Relaxed point defects in BiLa3O6 (I213)

Each is one defect in a periodic cell, named by the atoms that it adds and removes. Nearby atoms may have rearranged, and its site needn't be the most stable one. Unless it was free, the lattice is the bulk crystal's, which may come from another functional.

One O vacancy (Bi8La24O47, charge +2), loosely relaxed in r2SCAN:
79
Lattice="0 0 -11.3342 0 11.3342 0 11.3342 0 0" pbc="T T T"
La 8.518 0.338 -11.328
La 8.471 6.022 -11.326
La 5.673 2.836 -11.014
La 0.001 8.475 -11.001
O 4.101 1.255 -10.113
O 7.218 4.391 -10.125
O 1.668 6.947 -10.053
O 10.2 1.655 -10.043
O 9.553 9.902 -10.025
O 6.955 7.432 -9.905
O 4.368 9.519 -9.872
O 10.004 6.9 -9.672
O 1.311 10.083 -9.729
O 7.137 1.323 -9.531
O 4.127 4.291 -9.525
Bi 2.87 2.718 -8.509
Bi 8.518 2.846 -8.511
La 5.995 5.659 -8.504
Bi 8.505 8.488 -8.5
Bi 2.911 8.581 -8.472
La 5.372 11.321 -8.528
La 10.985 11.306 -8.505
La 0.32 5.821 -8.384
O 4.228 6.997 -7.46
O 7.081 10.039 -7.437
O 10.087 4.478 -7.262
O 1.289 1.168 -7.234
O 4.286 1.866 -7.163
O 6.999 3.863 -7.111
O 1.814 4.203 -7.131
O 9.538 1.449 -6.999
O 10.099 9.693 -6.961
O 3.993 10.023 -6.962
O 7.278 6.944 -6.896
O 1.155 7.235 -6.88
La 11.329 2.83 -6.032
La 5.691 8.488 -6.026
La 2.804 0.34 -5.666
La 8.533 5.327 -5.673
La 2.852 6.006 -5.669
La 8.486 10.994 -5.672
La 5.708 2.846 -5.351
La 11.299 8.502 -5.273
O 1.637 10.034 -4.454
O 7.392 1.428 -4.397
O 3.884 4.212 -4.39
O 9.717 6.956 -4.411
O 4.472 7.227 -4.433
O 6.876 9.717 -4.37
O 1.341 1.788 -4.246
O 10.05 3.876 -4.223
O 6.986 4.411 -4.068
O 4.301 1.309 -3.968
O 9.901 10.043 -3.884
O 1.465 6.982 -3.827
Bi 2.917 2.778 -2.916
Bi 8.481 2.879 -2.869
La 5.366 5.693 -2.87
Bi 2.837 8.536 -2.888
La 6.042 0.001 -2.817
La 10.993 5.684 -2.777
Bi 8.491 8.493 -2.833
La 0.352 11.304 -2.845
O 9.941 1.321 -1.782
O 6.979 6.915 -1.633
O 4.408 10.153 -1.573
O 1.341 9.5 -1.47
O 1.328 4.49 -1.404
O 10.015 7.44 -1.418
O 6.912 1.601 -1.286
O 4.491 4.093 -1.334
O 9.641 4.333 -1.254
O 3.93 7.127 -1.335
O 7.477 9.923 -1.307
O 1.594 1.272 -1.236
La 11.253 2.748 -0.486
La 5.709 8.524 -0.354
La 2.952 5.461 -0.087
La 2.831 10.976 -0.016

One O vacancy (Bi8La24O47, charge +1, atomic moments summing to 0.5 μB), loosely relaxed in r2SCAN:
79
Lattice="0 0 -11.3342 0 11.3342 0 11.3342 0 0" pbc="T T T"
La 8.511 0.343 -11.327
La 8.478 6.026 -11.329
La 2.833 10.993 -11.329
La 5.661 2.842 -11.007
La 0.003 8.478 -11.002
O 4.071 1.294 -10.088
O 10.149 1.64 -10.051
O 7.238 4.385 -10.131
O 1.651 6.954 -10.079
O 9.554 9.906 -10.018
O 6.962 7.438 -9.907
O 4.349 9.512 -9.887
O 9.996 6.907 -9.672
O 1.303 10.09 -9.728
O 4.166 4.391 -9.613
O 7.127 1.33 -9.544
La 10.998 0.001 -8.509
Bi 2.853 2.83 -8.527
Bi 8.508 2.844 -8.521
La 5.999 5.665 -8.51
Bi 8.519 8.498 -8.499
Bi 2.901 8.556 -8.482
La 5.367 11.328 -8.506
La 0.322 5.783 -8.401
O 4.231 6.977 -7.46
O 7.089 10.034 -7.415
O 1.318 1.206 -7.264
O 10.063 4.474 -7.269
O 6.986 3.877 -7.113
O 9.544 1.448 -7.001
O 4.467 1.615 -7.026
O 1.75 4.273 -7.047
O 10.107 9.71 -6.972
O 3.965 9.956 -6.965
O 7.278 6.949 -6.893
O 1.162 7.251 -6.903
La 0.004 2.836 -6.032
La 5.685 8.481 -6.027
La 2.832 0.345 -5.687
La 8.522 5.32 -5.674
La 2.841 6.011 -5.669
La 8.486 11.003 -5.674
La 5.7 2.818 -5.353
La 11.309 8.506 -5.289
O 7.403 1.419 -4.384
O 3.879 4.212 -4.397
O 9.714 6.964 -4.425
O 4.472 7.239 -4.419
O 6.882 9.705 -4.357
O 1.636 10.026 -4.448
O 1.334 1.78 -4.256
O 10.051 3.881 -4.225
O 7.006 4.417 -4.042
O 4.299 1.296 -3.936
O 9.898 10.042 -3.89
O 1.458 6.992 -3.834
Bi 2.901 2.789 -2.91
Bi 8.493 2.878 -2.854
La 5.357 5.681 -2.874
Bi 2.833 8.538 -2.878
La 0.355 11.315 -2.852
La 6.037 0.006 -2.809
La 10.995 5.682 -2.791
Bi 8.483 8.499 -2.845
O 9.947 1.318 -1.763
O 6.973 6.91 -1.631
O 4.402 10.157 -1.565
O 1.342 4.449 -1.517
O 1.339 9.516 -1.461
O 10.02 7.431 -1.417
O 6.906 1.612 -1.288
O 4.483 4.075 -1.348
O 3.92 7.119 -1.336
O 7.469 9.916 -1.308
O 1.593 1.272 -1.241
O 9.66 4.33 -1.245
La 11.293 2.76 -0.444
La 5.69 8.52 -0.348
La 2.918 5.428 -0.092

One La vacancy (Bi8La23O48, charge -3), loosely relaxed in r2SCAN:
79
Lattice="0 0 -11.3342 0 11.3342 0 11.3342 0 0" pbc="T T T"
La 8.494 0.349 -11.286
La 2.835 5.33 -11.322
La 2.89 10.961 -11.237
La 0.009 8.478 -11
La 5.642 2.754 -10.879
O 3.771 1.514 -10.223
O 1.154 4.136 -10.152
O 7.2 4.46 -10.158
O 10.227 1.524 -10.135
O 1.691 7.066 -10.085
O 4.166 9.173 -10.034
O 9.489 9.839 -9.948
O 10.082 6.815 -9.83
O 7.047 7.507 -9.831
O 1.225 10.136 -9.768
O 7.294 1.479 -9.631
O 4.189 4.383 -9.501
Bi 8.547 2.889 -8.567
La 10.976 -0.001 -8.503
Bi 2.839 2.789 -8.543
La 0.362 5.666 -8.504
La 6.004 5.668 -8.502
Bi 2.839 8.545 -8.459
Bi 8.547 8.445 -8.438
O 4.188 6.951 -7.503
O 7.294 9.854 -7.37
O 1.225 1.199 -7.239
O 7.05 3.826 -7.175
O 10.082 4.519 -7.175
O 9.491 1.494 -7.055
O 4.168 2.16 -6.972
O 1.693 4.267 -6.919
O 1.152 7.194 -6.854
O 10.224 9.807 -6.87
O 7.198 6.873 -6.845
O 3.773 9.822 -6.785
La 5.64 8.58 -6.124
La 0.008 2.859 -6.004
La 2.891 0.373 -5.771
La 8.498 5.312 -5.659
La 2.833 6.005 -5.682
La 8.493 10.987 -5.716
La 5.678 2.82 -5.369
La 0.042 8.521 -5.286
O 9.81 6.899 -4.475
O 1.568 10.137 -4.457
O 4.497 7.236 -4.436
O 6.843 9.781 -4.428
O 7.552 1.472 -4.311
O 3.831 4.202 -4.294
O 4.479 1.133 -4.17
O 1.36 1.852 -4.199
O 9.993 3.836 -4.168
O 6.905 4.477 -4.118
O 1.502 7.038 -3.785
O 9.868 9.982 -3.817
Bi 2.885 8.54 -2.856
Bi 8.481 8.494 -2.872
La 0.381 0 -2.834
La 6.052 0 -2.836
Bi 2.884 2.793 -2.817
Bi 8.481 2.843 -2.797
La 5.3 5.666 -2.835
La 11.015 5.668 -2.835
O 9.866 1.354 -1.855
O 1.503 4.296 -1.89
O 6.907 6.859 -1.557
O 9.994 7.5 -1.5
O 1.359 9.481 -1.473
O 4.479 10.198 -1.504
O 3.83 7.129 -1.378
O 7.549 9.863 -1.356
O 1.569 1.199 -1.213
O 6.843 1.549 -1.241
O 4.498 4.097 -1.232
O 9.813 4.438 -1.194
La 0.04 2.812 -0.386
La 5.673 8.509 -0.303
La 8.496 6.022 -0.012

One La vacancy (Bi8La23O48, charge -2, atomic moments summing to 0.9 μB), relaxed in r2SCAN:
79
Lattice="0 0 -11.3342 0 11.3342 0 11.3342 0 0" pbc="T T T"
La 8.474 0.331 -11.292
La 2.855 10.959 -11.232
La 0.001 8.461 -11.02
La 5.624 2.747 -10.863
O 7.159 4.434 -10.168
O 10.197 1.513 -10.136
O 3.61 1.59 -10.143
O 1.646 6.997 -10.145
O 1.271 3.964 -10.002
O 4.154 9.191 -10.037
O 9.496 9.836 -9.95
O 10.061 6.805 -9.822
O 7.047 7.504 -9.821
O 1.227 10.107 -9.766
O 7.278 1.483 -9.621
O 4.178 4.392 -9.479
Bi 8.543 2.888 -8.574
Bi 2.798 2.862 -8.523
La 0.356 5.681 -8.511
La 6.002 5.671 -8.489
Bi 2.854 8.542 -8.46
La 10.986 11.331 -8.523
Bi 8.553 8.439 -8.435
O 4.204 6.959 -7.487
O 1.307 1.321 -7.402
O 7.309 9.854 -7.358
O 7.063 3.827 -7.168
O 10.109 4.522 -7.16
O 9.527 1.509 -7.048
O 4.147 2.21 -6.979
O 1.756 4.249 -6.996
O 1.153 7.16 -6.854
O 10.253 9.841 -6.862
O 7.195 6.884 -6.838
O 3.751 9.828 -6.833
La 5.645 8.595 -6.125
La 11.323 2.867 -6.012
La 2.886 0.372 -5.805
La 8.501 5.331 -5.653
La 2.863 6.01 -5.673
La 8.498 10.997 -5.708
La 5.688 2.829 -5.373
La 0.039 8.514 -5.291
O 9.814 6.899 -4.46
O 1.567 10.151 -4.48
O 4.499 7.238 -4.439
O 6.848 9.782 -4.425
O 7.548 1.481 -4.297
O 3.832 4.203 -4.288
O 4.463 1.125 -4.211
O 1.37 1.852 -4.235
O 9.998 3.833 -4.166
O 6.906 4.475 -4.12
O 1.514 7.039 -3.786
O 9.863 9.972 -3.821
Bi 2.891 8.535 -2.854
Bi 8.471 8.482 -2.873
La 6.037 0.002 -2.839
Bi 2.88 2.789 -2.829
Bi 8.481 2.847 -2.792
La 5.312 5.67 -2.831
La 11.026 5.667 -2.824
La 0.36 11.325 -2.85
O 9.864 1.358 -1.844
O 1.513 4.283 -1.837
O 6.91 6.86 -1.554
O 9.985 7.479 -1.496
O 1.373 9.497 -1.472
O 4.466 10.215 -1.481
O 3.842 7.132 -1.374
O 7.535 9.864 -1.365
O 1.564 1.194 -1.243
O 6.819 1.553 -1.225
O 4.518 4.097 -1.218
O 9.851 4.428 -1.162
La 0.048 2.781 -0.368
La 5.681 8.518 -0.292
La 2.86 5.323 -0.009
La 8.485 5.999 -0.009

One Bi vacancy (Bi7La24O48, charge -3), relaxed in r2SCAN:
79
Lattice="0 0 -11.3342 0 11.3342 0 11.3342 0 0" pbc="T T T"
La 8.503 0.368 -11.32
La 2.807 5.348 -11.33
La 8.54 6.03 -11.322
La 2.86 10.98 -11.319
La 5.619 2.882 -10.964
La 0.014 8.505 -10.97
O 4.28 1.128 -10.328
O 1.012 4.282 -10.21
O 10.138 1.589 -10.082
O 7.368 4.391 -10.118
O 1.77 7.14 -10.02
O 9.513 9.884 -10.008
O 4.455 4.728 -9.907
O 7.02 7.491 -9.892
O 4.334 9.441 -9.917
O 10.06 6.905 -9.714
O 1.257 10.137 -9.745
O 7.138 1.317 -9.566
La 5.347 0.008 -8.531
La 10.98 0.019 -8.476
Bi 8.495 2.868 -8.513
La 0.373 5.619 -8.454
La 6.006 5.684 -8.546
Bi 2.823 8.496 -8.47
Bi 8.536 8.486 -8.478
O 4.211 6.955 -7.458
O 7.119 9.989 -7.47
O 9.95 4.43 -7.325
O 1.128 1.01 -7.056
O 6.956 3.876 -7.128
O 9.442 1.419 -7.002
O 4.725 1.434 -6.887
O 7.273 6.969 -6.857
O 1.218 7.366 -6.944
O 10.093 9.732 -6.925
O 4.014 9.951 -6.906
O 1.43 4.454 -6.61
La 0.008 2.805 -5.989
La 5.649 8.491 -6.031
La 2.884 0.372 -5.719
La 8.492 5.305 -5.687
La 2.79 6.004 -5.652
La 8.468 10.996 -5.681
La 5.683 2.788 -5.332
La 0.014 8.538 -5.306
O 9.754 6.949 -4.488
O 3.877 4.208 -4.379
O 4.478 7.272 -4.368
O 6.849 9.753 -4.386
O 1.624 10.059 -4.432
O 7.493 1.445 -4.317
O 1.319 1.769 -4.197
O 9.99 3.867 -4.217
O 6.967 4.479 -4.068
O 4.393 1.216 -3.972
O 1.444 7.02 -3.844
O 9.874 10.017 -3.847
La 10.998 5.655 -2.868
Bi 2.858 8.535 -2.851
La 0.367 0.015 -2.832
La 6.03 0.013 -2.799
Bi 2.868 2.823 -2.84
Bi 8.486 2.857 -2.8
La 5.307 5.65 -2.846
Bi 8.49 8.489 -2.847
O 1.42 4.332 -1.898
O 9.883 1.329 -1.825
O 6.95 6.848 -1.581
O 4.414 10.092 -1.604
O 10.018 7.491 -1.463
O 1.328 9.513 -1.453
O 4.432 4.014 -1.386
O 6.905 1.623 -1.278
O 3.868 7.12 -1.347
O 7.492 9.874 -1.319
O 1.589 1.255 -1.198
O 9.733 4.412 -1.243
La 0.018 2.86 -0.356
La 5.656 8.469 -0.34

One interstitial O atom (Bi8La24O49, charge -2), loosely relaxed in r2SCAN:
81
Lattice="0 0 -11.3342 0 11.3342 0 11.3342 0 0" pbc="T T T"
La 2.852 5.346 -11.326
La 8.516 6.006 -11.303
La 2.846 10.964 -11.302
La 11.238 8.615 -11.068
La 5.7 2.814 -10.944
O 4.141 1.234 -10.124
O 10.168 1.552 -10.095
O 1.193 4.143 -10.085
O 7.25 4.396 -10.082
O 1.925 7.136 -9.951
O 10.1 6.896 -9.758
O 7.001 7.462 -9.822
O 4.335 9.518 -9.821
O 9.413 9.889 -9.836
O 1.223 10.167 -9.765
O 7.132 1.368 -9.391
O 4.202 4.316 -9.449
La 10.964 0.016 -8.472
Bi 2.819 2.822 -8.496
Bi 8.503 2.861 -8.516
La 0.372 5.701 -8.505
La 6.008 5.691 -8.467
Bi 2.799 8.505 -8.457
La 5.341 11.324 -8.463
Bi 8.543 8.482 -8.413
O 4.194 7.036 -7.486
O 7.13 9.967 -7.466
O 1.231 1.192 -7.175
O 10.144 4.54 -7.171
O 4.314 1.867 -7.114
O 7.035 3.832 -7.122
O 9.515 1.494 -6.982
O 1.862 4.203 -7.001
O 1.232 7.251 -6.924
O 10.12 9.736 -6.949
O 7.167 6.886 -6.802
O 4.148 10.147 -6.774
La 11.321 2.852 -5.975
La 5.682 8.521 -5.961
La 8.479 11.023 -5.659
La 2.812 0.374 -5.615
La 8.521 5.358 -5.636
La 2.849 6.011 -5.628
La 5.688 2.853 -5.307
La 0.014 8.518 -5.312
O 9.819 6.946 -4.459
O 4.513 7.171 -4.431
O 6.861 9.819 -4.373
O 1.56 10.102 -4.42
O 7.461 1.497 -4.315
O 3.833 4.198 -4.284
O 1.366 1.928 -4.184
O 9.967 3.854 -4.186
O 4.395 1.234 -4.067
O 6.888 4.516 -4.148
O 9.911 10.102 -4.069
O 1.494 7.004 -3.857
La 6.006 0.015 -2.801
Bi 2.858 2.802 -2.813
Bi 8.481 2.905 -2.772
La 5.356 5.684 -2.798
La 11.022 5.659 -2.838
Bi 2.904 8.546 -2.837
La 0.251 11.241 -2.699
Bi 8.771 8.774 -2.546
O 9.889 1.483 -1.9
O 1.496 4.339 -1.801
O 4.369 10.122 -1.582
O 6.942 6.86 -1.497
O 3.852 7.131 -1.352
O 10.098 7.249 -1.41
O 1.481 9.416 -1.428
O 10.04 10.043 -1.274
O 1.558 1.23 -1.153
O 6.894 1.564 -1.217
O 4.54 4.152 -1.17
O 9.733 4.37 -1.196
O 7.246 9.909 -1.217
La 0.014 2.849 -0.354
La 5.657 8.481 -0.294
La 8.613 0.252 -0.079

One interstitial La atom (Bi8La25O48, charge +3), loosely relaxed in r2SCAN:
81
Lattice="0 0 -11.3342 0 11.3342 0 11.3342 0 0" pbc="T T T"
La 5.659 2.81 -10.981
La 11.333 8.512 -11.015
O 4.073 1.219 -10.173
O 7.287 4.423 -10.166
O 10.158 1.624 -10.095
O 1.69 7.057 -10.06
O 1.273 3.933 -9.953
O 4.24 9.416 -9.982
O 9.518 9.881 -10.022
O 6.993 7.494 -9.897
O 1.265 10.11 -9.732
O 9.947 6.943 -9.599
O 7.226 1.451 -9.465
O 4.214 4.344 -9.52
Bi 8.9 3.217 -8.9
La 5.067 11.075 -8.652
Bi 2.79 2.901 -8.56
Bi 8.554 8.453 -8.577
La 0.39 5.691 -8.489
La 6.001 5.686 -8.5
Bi 2.736 8.435 -8.492
La 10.976 11.321 -8.482
O 4.227 6.972 -7.466
O 10.092 4.489 -7.292
O 7.009 10.292 -7.306
O 1.258 1.195 -7.22
O 7.108 3.796 -7.219
La 7.118 1.461 -7.126
O 9.457 1.561 -7.13
O 4.617 1.644 -7.019
O 1.827 4.223 -6.995
O 1.223 7.256 -6.969
O 3.927 9.976 -6.967
O 7.223 6.93 -6.874
O 10.168 9.744 -6.892
La 0.024 2.829 -6.003
La 5.665 8.506 -6.034
La 2.839 0.362 -5.667
La 8.477 5.306 -5.662
La 2.838 6.035 -5.662
La 8.646 10.735 -5.416
La 0.061 8.454 -5.287
La 5.407 2.986 -5.072
O 7.303 1.343 -4.629
O 9.728 6.931 -4.45
O 4.427 7.338 -4.374
O 1.668 10.036 -4.432
O 6.968 9.588 -4.313
O 1.306 1.794 -4.227
O 10.014 3.847 -4.218
O 3.747 4.312 -4.24
O 6.888 4.501 -4.076
O 4.308 1.301 -3.93
O 1.432 6.954 -3.898
O 9.975 9.905 -3.754
La 11.009 5.666 -2.852
Bi 2.846 8.514 -2.853
Bi 8.571 2.889 -2.791
La 5.281 5.73 -2.789
Bi 8.487 8.404 -2.775
La 0.366 11.322 -2.841
La 6.028 11.33 -2.848
Bi 2.77 2.818 -2.741
O 9.892 1.324 -1.83
O 1.391 4.39 -1.693
O 4.371 10.094 -1.676
O 6.964 6.888 -1.591
O 10.06 7.354 -1.394
O 1.284 9.559 -1.437
O 6.864 1.546 -1.268
O 4.445 4.061 -1.268
O 9.599 4.279 -1.281
O 3.891 7.101 -1.289
O 7.463 9.892 -1.312
O 1.589 1.296 -1.227
La 0.028 2.818 -0.396
La 5.657 8.505 -0.372
La 2.788 10.946 -0.067
La 8.495 0.331 -0.029
La 2.847 5.342 -0.001
La 8.489 6.055 -0.029

One interstitial La atom (Bi8La25O48, charge +2, atomic moments summing to 0.8 μB), loosely relaxed in r2SCAN:
81
Lattice="0 0 -11.3342 0 11.3342 0 11.3342 0 0" pbc="T T T"
La 5.615 2.775 -11.009
La 0.009 8.494 -10.996
O 3.91 1.335 -10.113
O 7.296 4.336 -10.128
O 1.64 6.996 -10.065
O 9.587 9.923 -10.063
O 10.12 1.632 -10.01
O 6.952 7.402 -9.965
O 4.265 9.443 -9.971
O 1.319 3.846 -9.897
O 1.297 10.078 -9.7
O 6.943 1.144 -9.64
O 4.254 4.389 -9.59
O 9.894 6.986 -9.516
Bi 9.243 3.579 -9.249
Bi 8.542 8.48 -8.596
La 5.108 11.167 -8.579
Bi 2.813 2.921 -8.545
La 0.421 5.718 -8.456
La 5.988 5.683 -8.476
Bi 2.797 8.458 -8.472
La 11.004 11.285 -8.449
La 7.429 1.761 -7.432
O 4.249 6.958 -7.435
O 1.363 1.223 -7.301
O 10.005 4.45 -7.303
O 6.975 10.413 -7.235
O 4.741 1.571 -6.977
O 1.739 4.291 -6.957
O 1.241 7.291 -6.961
O 10.11 9.578 -7.011
O 6.813 3.969 -6.95
O 7.297 7.03 -6.901
O 3.853 9.902 -6.943
O 9.637 1.276 -6.815
La 0.019 2.799 -5.994
La 5.657 8.518 -6.021
La 2.852 0.35 -5.661
La 8.444 5.337 -5.622
La 2.838 6.033 -5.64
La 8.585 10.775 -5.501
La 0.03 8.458 -5.287
La 5.498 2.913 -5.113
O 7.234 1.306 -4.749
O 1.661 10.023 -4.453
O 9.7 6.962 -4.42
O 4.446 7.329 -4.36
O 1.293 1.763 -4.253
O 10.058 3.917 -4.261
O 3.775 4.304 -4.269
O 6.944 9.517 -4.241
O 4.235 1.276 -3.856
O 7.003 4.443 -3.919
O 1.419 6.962 -3.881
O 9.969 9.929 -3.777
Bi 2.847 8.513 -2.852
La 6.017 11.321 -2.86
Bi 2.792 2.801 -2.803
Bi 8.59 2.876 -2.82
La 5.283 5.696 -2.796
La 10.989 5.675 -2.831
Bi 8.467 8.465 -2.795
La 0.361 11.301 -2.846
O 9.959 1.29 -1.739
O 4.356 10.114 -1.666
O 1.329 4.396 -1.645
O 6.953 6.91 -1.629
O 6.891 1.626 -1.368
O 1.294 9.546 -1.424
O 4.415 4.031 -1.302
O 9.512 4.226 -1.325
O 3.876 7.087 -1.298
O 10.064 7.305 -1.332
O 7.434 9.914 -1.298
O 1.623 1.287 -1.249
La 0.057 2.787 -0.424
La 5.635 8.508 -0.367
La 8.452 6.089 -0.06
La 8.47 0.32 -0.022
La 2.824 5.321 -0.014
La 2.79 10.95 -0.033

One interstitial Bi atom (Bi9La24O48, charge +5), loosely relaxed in r2SCAN:
81
Lattice="0 0 -11.3342 0 11.3342 0 11.3342 0 0" pbc="T T T"
La 8.49 5.984 -11.315
La 2.761 11.006 -11.285
La 5.702 2.884 -11.014
La 0.035 8.534 -11.028
O 9.865 10.089 -10.25
O 4.019 1.384 -10.138
O 6.946 1.077 -9.969
O 1.392 3.894 -9.956
O 7.034 7.415 -9.978
O 9.941 1.87 -9.874
O 7.537 4.208 -9.941
O 4.418 4.574 -9.859
O 1.786 7.064 -9.945
O 4.281 9.368 -9.848
O 9.952 7.064 -9.559
O 1.376 9.986 -9.597
La 5.377 11.262 -8.86
La 11.014 0.034 -8.552
Bi 2.805 2.959 -8.559
La 5.995 5.743 -8.583
Bi 8.552 8.478 -8.627
Bi 8.481 2.814 -8.484
La 0.313 5.644 -8.49
Bi 2.727 8.458 -8.54
O 1.505 1.404 -7.632
O 9.873 4.274 -7.534
O 4.287 6.915 -7.342
O 7.635 7.173 -7.075
O 10.125 9.676 -7.06
O 7.005 10.494 -7.105
O 4.825 1.435 -7.009
O 1.755 4.306 -7.038
O 6.734 4.312 -6.94
O 1.077 7.136 -6.925
O 9.975 1.273 -6.739
O 4.246 10.005 -6.519
La 0.075 2.913 -5.999
La 5.751 8.162 -5.963
La 2.496 0.291 -5.752
Bi 5.67 0.002 -5.675
La 8.549 5.344 -5.701
La 2.785 6.007 -5.644
La 8.855 11.042 -5.596
La 5.595 3.187 -5.377
La 11.284 8.426 -5.342
O 7.101 1.336 -4.829
O 1.428 10.038 -4.552
O 10.248 4.196 -4.42
O 4.553 7.091 -4.377
O 1.247 1.673 -4.288
O 3.701 4.177 -4.282
O 9.591 7.044 -4.321
O 6.513 9.911 -4.343
O 4.339 0.845 -4.249
O 7.057 4.456 -4.012
O 1.454 7.051 -3.826
O 9.848 9.948 -3.706
La 11.029 5.701 -2.868
Bi 2.863 8.527 -2.862
Bi 8.624 2.886 -2.812
La 5.342 5.615 -2.762
Bi 8.54 8.391 -2.791
La 0.339 11.308 -2.786
Bi 2.792 2.868 -2.728
La 5.959 0.081 -2.499
O 9.974 1.367 -1.753
O 1.399 4.275 -1.789
O 7.071 1.964 -1.508
O 6.926 6.749 -1.478
O 1.387 9.488 -1.457
O 4.321 3.93 -1.377
O 9.557 4.286 -1.399
O 3.824 7.119 -1.387
O 9.948 7.452 -1.399
O 4.369 10.213 -1.435
O 7.333 9.958 -1.242
O 1.47 1.256 -1.08
La 11.309 2.821 -0.318
La 5.641 8.451 -0.341
La 8.581 0.33 -0.077
La 2.868 5.359 -0.034

One interstitial Bi atom (Bi9La24O48, charge +3), loosely relaxed in r2SCAN:
81
Lattice="0 0 -11.3342 0 11.3342 0 11.3342 0 0" pbc="T T T"
La 5.672 2.781 -11.012
La 11.329 8.504 -11.029
O 10.186 1.258 -10.163
O 3.901 1.365 -10.098
O 1.644 7.055 -10.137
O 1.248 3.992 -9.998
O 7.296 4.3 -10.05
O 9.148 9.803 -9.958
O 6.92 0.798 -9.913
O 4.309 9.513 -9.936
O 7.022 7.374 -9.824
O 1.292 10.065 -9.752
O 9.967 6.873 -9.698
O 4.263 4.39 -9.605
Bi 8.391 0.016 -8.608
Bi 2.867 2.924 -8.506
La 5.946 5.631 -8.485
La 0.434 5.695 -8.527
Bi 8.56 8.084 -8.506
Bi 2.831 8.449 -8.494
La 5.024 11.311 -8.538
La 0.051 0.089 -8.424
Bi 8.654 3.201 -8.307
O 4.227 6.967 -7.456
O 7 10.152 -7.491
O 9.954 4.594 -7.348
O 1.426 1.372 -7.224
O 4.419 1.799 -7.089
O 7.065 3.914 -7.072
O 1.734 4.352 -6.953
O 1.224 7.332 -6.993
O 7.209 6.955 -6.86
O 3.874 9.967 -6.946
O 10.256 10.045 -6.876
O 9.633 1.677 -6.837
La 5.648 8.551 -6.023
La 0.084 2.941 -5.892
La 2.868 0.389 -5.601
La 8.484 5.431 -5.554
La 2.842 6.049 -5.641
La 8.633 11.093 -5.385
La 5.672 2.858 -5.312
La 0.045 8.554 -5.338
O 9.829 6.99 -4.471
O 6.887 9.845 -4.477
O 4.466 7.357 -4.364
O 1.633 10.071 -4.434
O 7.507 1.54 -4.307
O 3.862 4.253 -4.342
O 1.354 1.812 -4.229
O 10.012 3.978 -4.207
O 4.416 1.246 -4.079
O 6.936 4.532 -4.085
O 1.474 7.015 -3.869
O 9.883 9.976 -3.716
La 5.963 0.001 -2.874
Bi 8.486 8.402 -2.873
La 0.409 0.013 -2.848
Bi 2.879 2.859 -2.794
Bi 8.485 2.962 -2.849
La 5.297 5.691 -2.822
La 11.056 5.705 -2.802
Bi 2.873 8.492 -2.844
O 9.934 1.432 -2.011
O 1.476 4.337 -1.791
O 4.414 10.12 -1.593
O 6.929 6.831 -1.531
O 6.91 1.608 -1.355
O 9.957 7.486 -1.44
O 1.29 9.535 -1.411
O 7.478 9.826 -1.448
O 4.489 4.027 -1.283
O 3.891 7.117 -1.299
O 1.606 1.28 -1.236
O 9.835 4.41 -1.161
La 8.582 0.292 -0.454
La 0.026 2.802 -0.334
La 5.694 8.525 -0.329
La 2.821 10.958 -0.069
La 2.847 5.319 -0.032
La 8.474 5.929 -0.047

One interstitial Bi atom (Bi9La24O48, charge +4, atomic moments summing to 0.9 μB), loosely relaxed in r2SCAN:
81
Lattice="0 0 -11.3342 0 11.3342 0 11.3342 0 0" pbc="T T T"
La 8.485 5.978 -11.306
La 5.688 2.867 -11.013
La 0.007 8.525 -11.019
O 4.032 1.329 -10.222
O 9.781 10.037 -10.196
O 1.341 3.928 -9.961
O 6.957 1.114 -9.883
O 9.938 1.845 -9.887
O 7.512 4.219 -9.94
O 1.78 7.076 -9.944
O 7.029 7.443 -9.942
O 4.258 9.392 -9.878
O 4.366 4.522 -9.777
O 9.958 7.011 -9.594
O 1.351 10.008 -9.65
La 5.308 11.271 -8.839
Bi 8.54 8.464 -8.593
La 11.011 0.019 -8.536
Bi 8.471 2.802 -8.477
Bi 2.794 2.923 -8.543
La 0.309 5.636 -8.487
La 6 5.71 -8.547
Bi 2.719 8.46 -8.532
O 1.447 1.373 -7.558
O 9.887 4.269 -7.512
O 4.264 6.939 -7.378
O 7.104 10.268 -7.27
O 4.602 1.602 -7.109
O 6.778 4.222 -6.953
O 1.783 4.268 -7.032
O 7.561 7.119 -7.047
O 10.209 9.686 -7.006
O 1.115 7.139 -6.922
O 9.886 1.285 -6.78
O 4.271 10.082 -6.609
La 0.043 2.879 -6.003
La 5.729 8.258 -5.996
Bi 5.794 0.129 -5.795
La 2.59 0.33 -5.729
La 8.535 5.345 -5.691
La 2.805 5.999 -5.651
La 8.834 10.972 -5.608
La 5.605 3.17 -5.311
La 0.001 8.432 -5.307
O 7.269 1.439 -4.602
O 1.508 10.043 -4.512
O 10.19 4.111 -4.37
O 4.51 7.173 -4.378
O 6.608 9.938 -4.416
O 4.413 0.942 -4.272
O 1.271 1.712 -4.263
O 3.726 4.208 -4.258
O 9.644 7.018 -4.342
O 7.002 4.544 -4.028
O 1.459 7.012 -3.838
O 9.878 9.925 -3.732
La 11.018 5.672 -2.861
Bi 2.869 8.533 -2.868
Bi 8.589 2.872 -2.797
La 5.307 5.667 -2.767
Bi 8.532 8.384 -2.792
La 0.333 11.317 -2.808
Bi 2.791 2.861 -2.721
La 5.996 0.06 -2.592
O 9.938 1.363 -1.782
O 1.408 4.274 -1.78
O 7.041 1.89 -1.451
O 6.922 6.787 -1.479
O 1.348 9.501 -1.464
O 4.372 10.173 -1.517
O 4.344 3.981 -1.351
O 9.945 7.444 -1.41
O 9.592 4.291 -1.346
O 3.835 7.126 -1.348
O 7.374 9.934 -1.268
O 1.473 1.251 -1.117
La 11.303 2.816 -0.313
La 5.649 8.474 -0.336
La 8.546 0.335 -0.046
La 2.859 5.348 -0.007
La 2.767 10.971 -0.003
